Relaxed structures from a DFT study of H at the coincidence interface of Ir(111) with N-terminated WC-type TaN(0001)

They can include metastable forms and reference structures, such as a clean host or a free molecule. Learned potentials proposed many of the starting structures, and made any amorphous part.

A slab (Ir93N52Ta39), relaxed in r2SCAN with the first 42 atoms held:
184
Lattice="10.8748 0 0 -5.4374 9.4178 0 0 0 33.91" pbc="T T F"
Ta 2.518 2.429 13.333
Ta 5.437 3.144 13.303
Ta 8.373 3.817 13.319
Ta 0.431 4.548 13.342
Ta 3.359 5.335 13.327
Ta 6.307 6.026 13.291
Ta -1.634 6.714 13.327
Ta -3.7 8.926 13.334
Ta 4.614 0.254 13.359
Ta 7.546 0.942 13.377
Ta -0.363 1.655 13.379
Ta 1.271 7.481 13.382
Ta 4.24 8.224 13.37
N 5.052 4.891 14.431
N -2.933 5.482 14.431
N 1.413 1.151 14.546
N 4.171 2.059 14.496
N 7.041 2.669 14.458
N -0.926 3.288 14.507
N 2.119 4.188 14.505
N -0.013 6.172 14.508
N 3.01 7.044 14.493
N 6.004 7.678 14.458
N -2.02 8.349 14.47
N 9.274 0.473 14.604
N 0.789 9.212 14.569
Ir 5.238 0.463 16.293
Ir -0.283 5.341 16.341
Ir 3.671 7.456 16.347
Ir 2.227 0.54 16.417
Ir 7.886 0.484 16.431
Ir 10.448 0.524 16.398
Ir 3.841 2.701 16.404
Ir 6.597 2.845 16.402
Ir -1.568 2.986 16.433
Ir 2.414 5.045 16.368
Ir 5.122 5.132 16.416
Ir -3.023 5.276 16.419
Ir 6.372 7.576 16.43
Ir -1.763 7.695 16.357
Ir 1.035 7.58 16.478
Ir 1.052 2.857 16.555
N 9.227 0.483 6.528
N 1.279 1.206 6.517
N 4.206 1.929 6.51
N 7.136 2.654 6.512
N -0.811 3.381 6.517
N 2.119 4.105 6.511
N 5.045 4.826 6.499
N -2.902 5.551 6.502
N 0.026 6.277 6.518
N 2.954 7.002 6.521
N 5.88 7.725 6.51
N -2.069 8.448 6.513
N 0.859 9.175 6.527
Ta 4.62 0.233 7.511
Ta 7.552 0.959 7.52
Ta -0.393 1.686 7.52
Ta 2.531 2.405 7.507
Ta 5.459 3.127 7.493
Ta 8.392 3.854 7.499
Ta 0.451 4.579 7.508
Ta 3.373 5.305 7.5
Ta 6.297 6.029 7.487
Ta -1.646 6.753 7.499
Ta 1.284 7.481 7.519
Ta 4.206 8.209 7.517
Ta -3.746 8.93 7.505
N 9.228 0.472 9.109
N 1.278 1.198 9.098
N 4.204 1.916 9.088
N 7.137 2.633 9.09
N -0.808 3.36 9.097
N 2.112 4.095 9.09
N 5.038 4.821 9.076
N -2.897 5.54 9.077
N 0.033 6.269 9.096
N 2.949 7.003 9.1
N 5.879 7.726 9.087
N -2.059 8.443 9.091
N 0.866 9.163 9.107
Ta 5.46 3.127 10.446
Ta 6.299 6.029 10.439
Ta 4.628 0.232 10.468
Ta 7.556 0.951 10.48
Ta -0.39 1.676 10.481
Ta 2.532 2.407 10.462
Ta 8.392 3.845 10.452
Ta 0.442 4.575 10.464
Ta 3.366 5.308 10.454
Ta -1.643 6.75 10.454
Ta 1.281 7.477 10.481
Ta 4.209 8.203 10.474
Ta -3.735 8.927 10.46
N 5.034 4.829 11.832
N -2.899 5.536 11.834
N 9.237 0.465 11.908
N 1.289 1.197 11.873
N 4.203 1.929 11.864
N 7.131 2.626 11.857
N -0.815 3.352 11.87
N 2.103 4.105 11.861
N 0.028 6.266 11.88
N 2.943 7.003 11.88
N 5.89 7.722 11.854
N -2.051 8.447 11.861
N 0.861 9.168 11.909
Ir 2.419 2.054 18.638
Ir 5.154 2.054 18.586
Ir 7.864 2.095 18.606
Ir 1.043 4.444 18.623
Ir 3.781 4.393 18.592
Ir 6.492 4.431 18.581
Ir -1.673 4.476 18.61
Ir 2.397 6.746 18.591
Ir -3.055 6.806 18.591
Ir -0.342 6.807 18.604
Ir 5.096 6.755 18.591
Ir -4.443 9.129 18.623
Ir 1.05 9.144 18.603
Ir 3.754 9.121 18.612
Ir -1.698 9.151 18.572
Ir -0.326 2.087 18.655
Ir 1.041 1.293 20.846
Ir 3.763 1.279 20.811
Ir 6.473 1.282 20.815
Ir 9.187 1.288 20.831
Ir 2.405 3.638 20.812
Ir 5.123 3.638 20.815
Ir 7.834 3.646 20.815
Ir -0.319 3.663 20.834
Ir -1.687 6.01 20.829
Ir 1.041 5.998 20.83
Ir 3.751 5.989 20.813
Ir 6.471 5.997 20.813
Ir 2.389 8.349 20.811
Ir 5.098 8.347 20.827
Ir -3.04 8.352 20.826
Ir -0.322 8.356 20.833
Ir 5.12 0.499 23.044
Ir 7.832 0.498 23.044
Ir 3.758 2.863 23.043
Ir 6.472 2.862 23.043
Ir 2.383 5.22 23.046
Ir 5.112 5.207 23.041
Ir 7.831 5.219 23.044
Ir 3.752 7.562 23.035
Ir 2.404 0.515 23.057
Ir 10.549 0.499 23.068
Ir 1.044 2.863 23.062
Ir 9.187 2.86 23.054
Ir -0.324 5.211 23.06
Ir -1.691 7.582 23.064
Ir 1.029 7.57 23.068
Ir 6.474 7.563 23.05
Ir -0.312 2.077 25.234
Ir 7.806 2.066 25.238
Ir -1.673 4.439 25.235
Ir -3.029 6.796 25.241
Ir 5.092 6.766 25.236
Ir 3.746 9.132 25.226
Ir -4.393 9.15 25.234
Ir 2.411 2.086 25.254
Ir 5.111 2.079 25.272
Ir 3.755 4.429 25.271
Ir 6.438 4.411 25.276
Ir 1.027 4.475 25.287
Ir -0.327 6.788 25.293
Ir 2.338 6.781 25.285
Ir -1.649 9.118 25.292
Ir 1 9.096 25.296
Ir 1.063 1.31 27.417
Ir 3.787 1.296 27.379
Ir 6.43 1.283 27.384
Ir 9.195 1.303 27.416
Ir -0.359 3.612 27.393
Ir 7.843 3.61 27.386
Ir 2.413 3.679 27.376
Ir -1.818 5.925 27.382
Ir 3.723 5.965 27.381
Ir 6.445 6.031 27.387
Ir -3.096 8.343 27.396
Ir 2.505 8.42 27.384
Ir 5.12 8.352 27.414
